Relaxed surfaces of Ni5Ga2Zn6 (I-43m)

Miller indices refer to the conventional cell with roughly a = 8.6 Å. A slab's termination, or an adsorbate's site, needn't be the most stable one. Unless it was free, the lattice is the bulk crystal's, which may come from another functional.

A (110) slab (8 Ga, 20 Ni and 24 Zn atoms), relaxed in r2SCAN:
52
Lattice="7.4664 0 0 -2.4888 7.0394 0 0 0 24.4965" pbc="T T F"
Zn 3.056 1.251 7.029
Zn 0.16 3.298 7.029
Zn 5.171 3.629 7.059
Zn 2.665 3.77 7.119
Zn 1.698 6.085 7.059
Ni 5.575 1.175 7.237
Ni -0.751 5.648 7.237
Ni 4.135 5.847 7.361
Ga 0.536 0.757 7.531
Zn 4.156 2.2 9.108
Ni 1.709 2.417 9.098
Zn 0.689 4.652 9.108
Ni 6.615 2.382 9.176
Ga 5.57 5.276 9.247
Ni 0.041 7.031 9.176
Ga 3.117 7.01 9.247
Ni 3.232 4.571 9.345
Ga 0.558 0.789 10.474
Zn 5.136 3.54 11.078
Zn 1.625 6.022 11.078
Zn 3.036 1.291 11.225
Zn 0.205 3.293 11.225
Ni 5.732 1.206 11.333
Ni -0.773 5.806 11.333
Ni 4.141 5.856 11.268
Zn 2.657 3.758 11.517
Zn 0.169 0.239 12.98
Ni 1.652 2.336 13.229
Ni 4.204 2.287 13.163
Ni 0.754 4.726 13.163
Zn 5.525 4.81 13.272
Zn 2.693 6.812 13.272
Zn 2.647 0.02 13.418
Zn -0.863 2.503 13.418
Ga 3.047 4.309 14.023
Ni 0.743 1.051 15.152
Ga 3.081 1.756 15.249
Ga 0.628 3.49 15.249
Ni 5.018 3.511 15.32
Ni 1.637 5.902 15.32
Zn 5.666 1.132 15.389
Zn -0.822 5.72 15.389
Ni 4.198 5.937 15.399
Ga 3.024 4.277 16.966
Ni 1.646 2.328 17.135
Ni 4.227 2.128 17.26
Ni 0.597 4.694 17.26
Zn 2.682 0.11 17.438
Zn 0.177 0.25 17.377
Zn -0.79 2.565 17.438
Zn 5.545 4.77 17.467
Zn 2.649 6.818 17.467

A (100) slab (12 Ga, 30 Ni and 36 Zn atoms), relaxed in r2SCAN:
78
Lattice="8.6215 0 0 0 8.6215 0 0 0 26.9122" pbc="T T F"
Ni 8.261 3.167 7.444
Ni 0.361 5.454 7.444
Zn 5.936 2.667 7.482
Zn 2.685 5.954 7.482
Zn 1.969 3.611 7.789
Zn 6.652 5.011 7.789
Ga 7.696 0.91 7.854
Ga 0.926 7.712 7.854
Zn 3.778 1.83 8.417
Ni 4.311 4.311 8.364
Zn 4.843 6.791 8.417
Ni 1.388 1.392 8.5
Ni 7.234 7.23 8.5
Zn 5.687 0.31 9.492
Zn 2.934 8.311 9.492
Zn 8.498 2.96 9.767
Zn 0.124 5.661 9.767
Ni 5.677 2.886 9.934
Ni 2.945 5.736 9.934
Ni 0 0 10.004
Ga 3.188 3.368 10.362
Ga 5.434 5.254 10.362
Zn 1.613 1.45 11.03
Zn 7.008 7.171 11.03
Ni 4.29 1.295 11.27
Ni 4.332 7.327 11.27
Zn 7.082 1.508 11.397
Ni 7.328 4.203 11.446
Ni 1.294 4.418 11.446
Zn 1.54 7.113 11.397
Ga 5.287 3.258 12.362
Ga 3.334 5.364 12.362
Ni 0 0 12.579
Zn 2.783 0.174 12.824
Zn 0.235 2.714 12.829
Ni 2.823 2.812 12.784
Ni 5.798 5.809 12.784
Zn 8.386 5.907 12.829
Zn 5.839 8.448 12.824
Zn 4.484 1.528 14.088
Ni 7.123 1.487 14.128
Zn 7.025 4.075 14.083
Zn 1.597 4.546 14.083
Ni 1.499 7.134 14.128
Zn 4.137 7.094 14.088
Ni 4.311 4.311 14.334
Ga 1.053 0.976 14.55
Ga 7.569 7.645 14.55
Zn 2.803 2.771 15.516
Ni 0.108 3.017 15.466
Ni 8.514 5.604 15.466
Zn 5.819 5.85 15.516
Ni 5.606 0.021 15.642
Ni 3.016 8.601 15.642
Zn 5.761 2.697 15.882
Zn 2.861 5.924 15.882
Ga 7.679 1.123 16.55
Ga 0.943 7.499 16.55
Ni 4.311 4.311 16.908
Ni 1.425 1.366 16.978
Ni 7.196 7.255 16.978
Zn 1.351 4.187 17.145
Zn 7.271 4.434 17.145
Zn 4.001 1.376 17.42
Zn 4.621 7.245 17.42
Ni 5.703 2.923 18.412
Ni 2.919 5.698 18.412
Ni 0 0 18.548
Zn 6.141 0.532 18.495
Zn 2.481 8.089 18.495
Zn 7.921 2.342 19.123
Ga 3.401 3.385 19.058
Ga 5.22 5.236 19.058
Zn 0.7 6.28 19.123
Zn 1.644 1.626 19.43
Zn 6.978 6.996 19.43
Ni 1.144 3.95 19.468
Ni 7.478 4.671 19.468

A (211) slab (12 Ga, 30 Ni and 36 Zn atoms), relaxed in r2SCAN with the first 26 atoms held:
78
Lattice="7.4664 0 0 0 12.1926 0 0 0 23.9317" pbc="T T F"
Ga 0.573 4.692 10.51
Ga 0.573 7.501 10.51
Ni 0.746 0 10.753
Zn 5.518 0 10.772
Zn 3.029 3.977 10.922
Ni 5.723 3.961 10.932
Zn 3.029 8.215 10.922
Ni 5.723 8.231 10.932
Ga 3.062 0 11.597
Zn 4.15 6.096 11.739
Ni 1.644 2.07 12.024
Ni 4.232 2.135 11.986
Ni 1.644 10.123 12.024
Ni 4.232 10.057 11.986
Ni 6.621 6.096 12.089
Zn 6.638 1.767 12.198
Ni 1.743 6.096 12.164
Zn 6.638 10.426 12.198
Zn 0.144 3.977 12.963
Zn 0.144 8.215 12.963
Ga 0.769 0 13.219
Ni 5.024 0 13.219
Zn 5.121 4.329 13.271
Zn 5.121 7.863 13.271
Zn 2.633 3.886 13.422
Zn 2.633 8.306 13.422
Ga 5.67 1.639 7.333
Ga 5.67 10.554 7.333
Ni 5.755 6.096 7.416
Zn 0.759 2.242 7.462
Zn 4.538 4.021 7.477
Zn 4.538 8.171 7.477
Zn 0.759 9.95 7.462
Zn 1.962 0 7.578
Ni 3.269 2.03 7.573
Zn 3.276 6.096 7.585
Ni 3.269 10.162 7.573
Ga 0.665 6.096 7.919
Ni 7.037 0 8.406
Ni 2.01 4.047 8.469
Ni 6.806 4.084 8.48
Ni 2.01 8.146 8.469
Ni 6.806 8.108 8.48
Ni 4.297 0 8.585
Zn 4.682 2.353 9.582
Zn 4.682 9.84 9.582
Zn 2.287 1.642 9.692
Ga 5.594 6.096 9.682
Zn 2.287 10.551 9.692
Ni 2.413 6.096 9.817
Zn 7.268 2.121 9.866
Zn 7.268 10.071 9.866
Ga 3.045 1.412 14.008
Ga 3.045 10.78 14.008
Ni 3.484 6.096 14.095
Zn 0.535 6.096 14.256
Ni 0.697 2.122 14.368
Zn 5.51 2.095 14.42
Ni 0.697 10.07 14.368
Zn 5.51 10.098 14.42
Zn 6.648 0 15.396
Ni 6.618 4.026 15.454
Ni 6.618 8.167 15.454
Ni 1.642 0 15.591
Ni 3.993 4.041 15.556
Ni 3.993 8.152 15.556
Ni 4.226 0 15.657
Ga 5.409 6.096 15.729
Zn 1.522 4.005 15.898
Zn 1.522 8.187 15.898
Ga 2.758 6.096 16.396
Zn 2.859 1.892 16.543
Ni 0.298 6.096 16.526
Zn 2.859 10.3 16.543
Zn 0.228 1.928 16.692
Zn 0.228 10.265 16.692
Zn 5.273 2.469 16.896
Zn 5.273 9.723 16.896

A (321) slab (20 Ga, 50 Ni and 60 Zn atoms), relaxed in r2SCAN with the first 44 atoms held:
130
Lattice="7.4664 0 0 -2.4888 18.6245 0 0 0 25.2667" pbc="T T F"
Zn 4.15 14.421 10.563
Ga 0.573 5.217 10.656
Zn 5.121 12.107 10.896
Zn 2.633 11.703 11.132
Ni -0.845 18.222 11.117
Ni 1.743 18.293 11.092
Zn 3.029 5.841 11.197
Ni 5.723 5.855 11.209
Zn 4.15 17.892 11.231
Zn 0.144 12.109 11.364
Zn 4.15 3.605 11.598
Ni 0.746 9.778 11.782
Zn 5.518 9.775 11.8
Ni 6.621 3.539 11.942
Ga -1.72 15.964 11.899
Ni 2.535 15.964 11.899
Ni 1.743 3.525 12.016
Zn 0.144 1.293 12.399
Ga 0.573 14.432 12.43
Ni 4.232 7.449 12.589
Ni 1.644 7.505 12.638
Ga 3.062 9.619 12.611
Ni -1.743 13.634 12.706
Zn 3.029 13.652 12.7
Zn 2.633 1.117 12.833
Zn 5.121 1.581 12.769
Zn -0.828 7.77 12.867
Ga 0.573 17.19 12.96
Zn 0.144 5.455 13.2
Zn 5.121 5.051 13.437
Ni 1.644 11.571 13.421
Ni 4.232 11.642 13.396
Zn -0.828 11.24 13.535
Ni -1.743 17.827 13.513
Zn 3.029 17.814 13.501
Zn 2.633 5.458 13.668
Zn 4.15 15.578 13.903
Zn 0.54 3.123 14.104
Ni 3.234 3.127 14.086
Ga 0.769 9.312 14.203
Ni 5.024 9.312 14.203
Ni -0.845 15.512 14.246
Ni 1.743 15.498 14.32
Zn 0.144 13.266 14.704
Ni 5.53 4.436 7.435
Zn 3.075 4.49 7.434
Zn -0.977 16.728 7.372
Ga 2.758 10.803 7.504
Zn 2.869 0.227 7.627
Ni 0.136 10.41 7.569
Ni 4.043 16.704 7.632
Ga 0.497 4.415 7.802
Zn 0.637 8.03 7.771
Ga 5.485 9.08 7.776
Zn 2.657 14.559 7.824
Ni 1.484 16.717 7.76
Zn 4.247 2.386 8.004
Zn 4.364 6.508 8.013
Ni 1.738 2.304 8.094
Ni 3.091 8.528 8.137
Zn 5.131 14.447 8.112
Ni 6.702 2.338 8.192
Ga 5.761 11.917 8.214
Zn 0.185 14.692 8.168
Zn 5.308 0.124 8.489
Zn 0.412 0.153 8.6
Ni -0.77 6.208 8.82
Ni 1.88 6.261 8.817
Zn 0.943 12.401 8.755
Ni 3.568 12.584 8.89
Zn 1.516 9.996 9.521
Ni -1.962 16.447 9.595
Zn 2.932 16.44 9.642
Ni 2.466 3.942 9.719
Ga 5.64 4.06 9.655
Ni 4.081 10.191 9.716
Ni -0.865 10.232 9.755
Zn 5.141 7.898 10.076
Ga 0.453 16.46 10.09
Zn 3.069 1.539 10.199
Ga 0.562 2.352 10.177
Ni 1.724 14.101 10.298
Ni 5.644 1.706 10.397
Ni -0.838 14.197 10.352
Zn 0.169 7.798 10.452
Zn 2.716 8.135 10.509
Ni 6.715 0.834 14.841
Ga 3.078 7.749 14.792
Ni 4.13 0.859 14.96
Ga 5.475 2.91 15.023
Ni 0.748 7.01 14.987
Zn 5.58 7.031 15.051
Zn 2.635 13.163 15.115
Zn 5.158 13.627 15.142
Zn 1.65 1.132 15.237
Ga 3.059 10.594 15.268
Zn 0.173 17.374 15.44
Ni 6.758 4.91 15.47
Ni 4.193 4.937 15.663
Ni 0.648 11.162 15.695
Zn 5.165 17.059 15.708
Zn 1.718 4.683 15.838
Zn 5.535 11.126 15.756
Zn 2.641 17.361 15.853
Zn -0.806 8.86 16.531
Ni 1.634 8.951 16.494
Zn 0.392 14.999 16.531
Ni -0.12 2.586 16.576
Ni 3.05 15.054 16.611
Ni 4.213 8.852 16.657
Ga 3.216 2.569 16.766
Ni 4.054 12.729 17.13
Ni -0.837 12.866 17.115
Ni 3.248 0.224 17.242
Ga 5.65 0.88 17.212
Zn 0.115 6.53 17.283
Zn 2.598 6.938 17.354
Zn 1.649 12.968 17.485
Zn 0.734 0.443 17.571
Ga 5.745 4.131 17.593
Zn 5.051 6.649 17.557
Ni -0.829 16.832 17.649
Ga 5.224 14.841 17.653
Ni 3.342 4.667 17.842
Zn 2.842 10.607 17.847
Ni 4.082 17.097 17.789
Zn 0.296 10.747 17.989
Zn 0.953 4.135 18.138
Zn 1.63 16.682 18.052
Zn 5.296 10.969 18.244
